Relaxed crystal structures

BiGeRuO7 (Cmc21), relaxed in r2SCAN+rVV10:
{"group": "Cmc2_1", "cell": {"a": 5.923, "b": 9.631, "c": 9.258}, "sites": [["Bi", "4a", 0, 0.1727, 0], ["Ge", "4a", 0, 0.1769, 0.4126], ["Ru", "4a", 0, 0.3894, 0.7145], ["O", "4a", 0, 0.0017, 0.3744], ["O", "4a", 0, 0.2228, 0.5985], ["O", "4a", 0, 0.4725, 0.8742], ["O", "8b", 0.2215, 0.4669, 0.6186], ["O", "8b", 0.2489, 0.2464, 0.3344]]}

BiGeRuO7 (P-1), relaxed in r2SCAN+rVV10:
{"group": "P-1", "cell": {"a": 5.012, "b": 5.023, "c": 12.845, "alpha": 88.42, "beta": 91.58, "gamma": 119.73}, "sites": [["Ge", "2i", 0.3325, 0.6666, -0.0005], ["O", "2i", 0.3778, -0.0043, 0.0812], ["O", "2i", 0.0048, 0.3693, 0.0804], ["O", "2i", 0.6279, 0.6204, 0.0817], ["Bi", "2i", 0.0071, -0.0122, 0.1781], ["Ru", "2i", 0.3384, 0.6292, 0.3635], ["O", "2i", 0.0203, 0.617, 0.2993], ["O", "2i", 0.3534, 0.3166, 0.3166], ["O", "2i", 0.659, 0.9538, 0.3143], ["O", "2i", 0.3137, 0.6553, 0.4931]]}

BiGeRuO6 (P312), relaxed in r2SCAN+rVV10:
{"group": "P312", "cell": {"a": 5.082, "c": 4.917}, "sites": [["Bi", "1a", 0, 0, 0], ["Ge", "1d", "1/3", "2/3", 0.5], ["Ru", "1f", "2/3", "1/3", 0.5], ["O", "6l", 0.3684, -0.0076, 0.2857]]}

BiGeRuO7 (P1), relaxed in r2SCAN+rVV10:
{"group": "P1", "cell": {"a": 5.069, "b": 5.074, "c": 46.45, "alpha": 90.57, "beta": 89.19, "gamma": 120.05}, "sites": [["Bi", "1a", 0, 0, 0.0515], ["Bi", "1a", -0.0111, 0.0028, 0.1495], ["Bi", "1a", -0.0231, 0.006, 0.2559], ["Bi", "1a", -0.0351, 0.0093, 0.3621], ["Bi", "1a", -0.0471, 0.0125, 0.4683], ["Bi", "1a", -0.0591, 0.0157, 0.5745], ["Bi", "1a", -0.0704, 0.0188, 0.6805], ["Bi", "1a", -0.077, 0.026, 0.7858], ["Ge", "1a", 0.3281, 0.668, 0.0988], ["Ge", "1a", 0.6612, 0.3346, 0.0987], ["Ge", "1a", 0.3162, 0.6712, 0.2037], ["Ge", "1a", 0.3042, 0.6744, 0.31], ["Ge", "1a", 0.2923, 0.6776, 0.4162], ["Ge", "1a", 0.2803, 0.6808, 0.5224], ["Ge", "1a", 0.2684, 0.684, 0.6286], ["Ge", "1a", 0.2575, 0.687, 0.7347], ["Ru", "1a", 0.6493, 0.3377, 0.2035], ["Ru", "1a", 0.6374, 0.341, 0.3096], ["Ru", "1a", 0.6254, 0.3442, 0.4158], ["Ru", "1a", 0.6134, 0.3474, 0.522], ["Ru", "1a", 0.6014, 0.3505, 0.6282], ["Ru", "1a", 0.5913, 0.3535, 0.7344], ["Ru", "1a", 0.5962, 0.3363, 0.8351], ["Ru", "1a", 0.3396, 0.6651, -0.0027], ["O", "1a", 0.3712, 0, 0.0751], ["O", "1a", -0.0022, 0.3751, 0.0751], ["O", "1a", 0.6229, 0.6267, 0.0751], ["O", "1a", -0.0081, 0.628, 0.1197], ["O", "1a", 0.6187, 0.0025, 0.1197], ["O", "1a", 0.3662, 0.3756, 0.1197], ["O", "1a", 0.3544, 0.9958, 0.1811], ["O", "1a", -0.007, 0.3805, 0.1811], ["O", "1a", 0.6086, 0.6345, 0.1811], ["O", "1a", -0.0119, 0.6374, 0.2266], ["O", "1a", 0.6045, 0.9974, 0.2266], ["O", "1a", 0.3479, 0.381, 0.2266], ["O", "1a", 0.3432, 0.9993, 0.2872], ["O", "1a", -0.0192, 0.3843, 0.2872], ["O", "1a", 0.596, 0.6369, 0.2872], ["O", "1a", -0.0237, 0.641, 0.3328], ["O", "1a", 0.5929, 1.0006, 0.3328], ["O", "1a", 0.3356, 0.384, 0.3328], ["O", "1a", 0.3313, 1.0025, 0.3934], ["O", "1a", -0.0312, 0.3876, 0.3934], ["O", "1a", 0.5839, 0.64, 0.3934], ["O", "1a", -0.0357, 0.6443, 0.439], ["O", "1a", 0.5809, 1.0038, 0.439], ["O", "1a", 0.3236, 0.3871, 0.439], ["O", "1a", 0.3193, 1.0057, 0.4996], ["O", "1a", -0.0432, 0.3909, 0.4996], ["O", "1a", 0.5719, 0.6432, 0.4996], ["O", "1a", -0.0477, 0.6475, 0.5452], ["O", "1a", 0.569, 1.007, 0.5452], ["O", "1a", 0.3116, 0.3903, 0.5452], ["O", "1a", 0.3074, 1.0089, 0.6058], ["O", "1a", -0.055, 0.394, 0.6058], ["O", "1a", 0.56, 0.6465, 0.6058], ["O", "1a", -0.0595, 0.6508, 0.6514], ["O", "1a", 0.5568, 1.0101, 0.6514], ["O", "1a", 0.2996, 0.3935, 0.6514], ["O", "1a", 0.2937, 1.0125, 0.7123], ["O", "1a", -0.0647, 0.3983, 0.7121], ["O", "1a", 0.5487, 0.6495, 0.7122], ["O", "1a", -0.068, 0.6528, 0.7583], ["O", "1a", 0.5525, 1.0128, 0.7569], ["O", "1a", 0.2891, 0.3972, 0.7583], ["O", "1a", 0.9403, 0.3617, 0.8236], ["O", "1a", 0.6208, 0.6783, 0.8254], ["O", "1a", 0.3305, 0.0497, 0.812], ["O", "1a", 0.5032, 0.2293, 0.8695], ["O", "1a", 0.0157, 0.6532, 0.0109], ["O", "1a", 0.3511, 0.3568, 0.011], ["O", "1a", 0.648, 0.9882, 0.0108], ["O", "1a", 0.3431, 0.6624, 0.961], ["O", "1a", 0.1751, 0.5741, 0.8877], ["O", "1a", 0.4204, 0.6951, 0.8991], ["O", "1a", 1.0259, 0.0014, 0.9288], ["O", "1a", 0.0149, -0.002, 0.9547], ["O", "1a", 0.6729, 0.3243, 0.9294], ["O", "1a", 0.6766, 0.3291, 0.9554]]}

BiGeRuO7 (Cc), relaxed in r2SCAN+rVV10:
{"group": "Cc", "cell": {"a": 17.257, "b": 4.714, "c": 5.383, "beta": 90.37}, "sites": [["Ge", "4a", 0, 0.2516, 0], ["Bi", "4a", 0.1559, 0.2579, 0.6935], ["Ru", "4a", 0.8575, 0.2374, 0.3092], ["O", "4a", 0.0392, 0.5622, 0.2162], ["O", "4a", 0.9665, 0.9316, 0.7962], ["O", "4a", 0.1013, 0.9061, 0.5133], ["O", "4a", 0.9028, 0.5749, 0.508], ["O", "4a", 0.1928, 0.6242, 0.8559], ["O", "4a", 0.8299, 0.9441, 0.1009], ["O", "4a", 0.2633, 0.0728, 0.7866]]}

Bi2O5 (C2/c), no spin, relaxed in r2SCAN+rVV10:
{"group": "C2/c", "cell": {"a": 13.403, "b": 5.005, "c": 5.728, "beta": 104.74}, "sites": [["Bi", "8f", 0.1369, 0.2574, 0.2709], ["O", "4e", 0, 0.0624, 0.25], ["O", "8f", 0.0961, 0.5953, 0.4297], ["O", "8f", 0.2035, 0.9181, 0.1222]]}

BiGeRuO7 (P21), relaxed in r2SCAN+rVV10:
{"group": "P2_1", "cell": {"a": 10.277, "b": 4.955, "c": 5.49, "beta": 99.61}, "sites": [["Ge", "2a", -0.0215, 0, 0.1648], ["O", "2a", -0.0385, 0.3464, 0.0875], ["O", "2a", 0.0763, 0.9045, 0.4354], ["O", "2a", 0.1847, 0.395, 0.831], ["Bi", "2a", 0.2473, 0.0328, 0.6672], ["Ru", "2a", 0.3681, 0.4759, 0.1932], ["O", "2a", 0.2542, 0.296, 0.3419], ["O", "2a", 0.3111, 0.7987, 0.1471], ["O", "2a", 0.4323, 0.2821, -0.0178], ["O", "2a", 0.5004, 0.5095, 0.4311]]}

BiGeRuO7 (C2), relaxed in r2SCAN+rVV10:
{"group": "C2", "cell": {"a": 9.957, "b": 9.814, "c": 7.009, "beta": 133.68}, "sites": [["Bi", "4c", 0.2342, 0, 0.2061], ["Ge", "4c", 0.0001, 0.2623, 0.2482], ["Ru", "4c", 0.2487, 0.0113, 0.7358], ["O", "2a", 0, 0.194, 0], ["O", "2a", 0, 0.573, 0], ["O", "2b", 0, 0.3374, 0.5], ["O", "2b", 0, 0.9454, 0.5], ["O", "4c", 0.0576, 0.6477, 0.6359], ["O", "4c", 0.1738, 0.1275, 0.872], ["O", "4c", 0.189, 0.3881, 0.9877], ["O", "4c", 0.1912, 0.1336, 0.4857], ["O", "4c", 0.1915, 0.3863, 0.3961]]}

BiGeRuO7 (P1), relaxed in r2SCAN+rVV10:
{"group": "P1", "cell": {"a": 5.075, "b": 5.07, "c": 44.95, "alpha": 90.58, "beta": 87.63, "gamma": 120.02}, "sites": [["Ru", "1a", 0.3333, 0.6667, 0], ["Ru", "1a", 0.6669, 0.3356, 0], ["Ru", "1a", 0.2406, 0.641, 0.2205], ["Ru", "1a", 0.5741, 0.3079, 0.2205], ["Ru", "1a", 0.1468, 0.6135, 0.4411], ["Ru", "1a", 0.4802, 0.2804, 0.4411], ["Ru", "1a", 0.0529, 0.5863, 0.6616], ["Ru", "1a", 0.3863, 0.2531, 0.6616], ["Ge", "1a", 0.2877, 0.6547, 0.1097], ["Ge", "1a", 0.6209, 0.3214, 0.1097], ["Ge", "1a", 0.1939, 0.6274, 0.3302], ["Ge", "1a", 0.5274, 0.2942, 0.3302], ["Ge", "1a", 0.1002, 0.5999, 0.5508], ["Ge", "1a", 0.4336, 0.2667, 0.5508], ["Ge", "1a", 0.0056, 0.5758, 0.7708], ["Ge", "1a", 0.3368, 0.2413, 0.771], ["Bi", "1a", -0.0239, -0.0064, 0.0585], ["Bi", "1a", -0.0667, -0.018, 0.1594], ["Bi", "1a", -0.1177, -0.0329, 0.2792], ["Bi", "1a", -0.1605, -0.0454, 0.38], ["Bi", "1a", -0.2115, -0.0604, 0.4998], ["Bi", "1a", -0.2543, -0.0729, 0.6006], ["Bi", "1a", -0.3069, -0.0857, 0.7202], ["Bi", "1a", -0.3473, -0.0953, 0.8218], ["O", "1a", 0.6271, 0.0026, 0.9779], ["O", "1a", 0.0107, 0.6242, 0.9778], ["O", "1a", 0.3897, 0.3873, 0.9775], ["O", "1a", 0.3667, -0.0022, 0.0249], ["O", "1a", -0.008, 0.3795, 0.025], ["O", "1a", 0.61, 0.62, 0.0252], ["O", "1a", 0.5924, -0.0092, 0.0872], ["O", "1a", -0.036, 0.6198, 0.0872], ["O", "1a", 0.3351, 0.3619, 0.0873], ["O", "1a", 0.3183, -0.0149, 0.1331], ["O", "1a", -0.0557, 0.3591, 0.1331], ["O", "1a", 0.5706, 0.6114, 0.1331], ["O", "1a", 0.5452, -0.0226, 0.1968], ["O", "1a", -0.0824, 0.6051, 0.1968], ["O", "1a", 0.2899, 0.3497, 0.1968], ["O", "1a", 0.2692, -0.0285, 0.2448], ["O", "1a", -0.1032, 0.3437, 0.2448], ["O", "1a", 0.5245, 0.5992, 0.2448], ["O", "1a", 0.4971, -0.0364, 0.3077], ["O", "1a", -0.1297, 0.5905, 0.3077], ["O", "1a", 0.2434, 0.3367, 0.3077], ["O", "1a", 0.224, -0.0421, 0.3536], ["O", "1a", -0.1494, 0.3311, 0.3536], ["O", "1a", 0.4774, 0.5846, 0.3536], ["O", "1a", 0.4512, -0.0501, 0.4174], ["O", "1a", -0.1762, 0.5774, 0.4174], ["O", "1a", 0.1963, 0.3223, 0.4174], ["O", "1a", 0.1753, -0.0561, 0.4654], ["O", "1a", -0.197, 0.3161, 0.4654], ["O", "1a", 0.4308, 0.5718, 0.4654], ["O", "1a", 0.4032, -0.0639, 0.5283], ["O", "1a", -0.2235, 0.5629, 0.5283], ["O", "1a", 0.1497, 0.3092, 0.5283], ["O", "1a", 0.1301, -0.0696, 0.5742], ["O", "1a", -0.2432, 0.3035, 0.5742], ["O", "1a", 0.3837, 0.5572, 0.5742], ["O", "1a", 0.3568, -0.0774, 0.6379], ["O", "1a", -0.27, 0.5495, 0.6379], ["O", "1a", 0.103, 0.2955, 0.6379], ["O", "1a", 0.0801, -0.0833, 0.6859], ["O", "1a", -0.291, 0.2869, 0.686], ["O", "1a", 0.3385, 0.5462, 0.6859], ["O", "1a", 0.3075, -0.0874, 0.7483], ["O", "1a", -0.3206, 0.5293, 0.7487], ["O", "1a", 0.0582, 0.2892, 0.7484], ["O", "1a", 0.0188, -0.0957, 0.7929], ["O", "1a", -0.3378, 0.2691, 0.7952], ["O", "1a", 0.2978, 0.5463, 0.7941], ["O", "1a", 0.2094, 0.2184, 0.8455], ["O", "1a", 0.2281, -0.0228, 0.8486], ["O", "1a", 0.3851, 0.6826, 0.891], ["O", "1a", 0.3732, 0.6832, 0.9179], ["O", "1a", 0.7234, 0.3589, 0.8934], ["O", "1a", 0.7069, 0.3511, 0.9202], ["O", "1a", 1.044, 0.02, 0.905], ["O", "1a", 0.0237, 0.0067, 0.9319]]}

BiGeRuO7 (C2221), relaxed in r2SCAN+rVV10:
{"group": "C222_1", "cell": {"a": 4.974, "b": 8.663, "c": 24.428}, "sites": [["Bi", "8c", 0.0045, 0.1346, 0.3446], ["Ge", "4b", 0, 0.4659, 0.25], ["Ge", "4b", 0, 0.7981, 0.25], ["Ru", "8c", 0.3088, 0.3113, 0.4466], ["O", "8c", 0.1947, 0.2538, 0.51], ["O", "8c", -0.0012, 0.341, 0.0874], ["O", "8c", 0.1338, 0.3678, 0.7087], ["O", "8c", 0.0848, 0.3326, 0.8999], ["O", "8c", 0.1862, 0.3179, 0.2932], ["O", "8c", 0.188, 0.0553, 0.7068], ["O", "8c", 0.028, 0.0173, 0.9357]]}
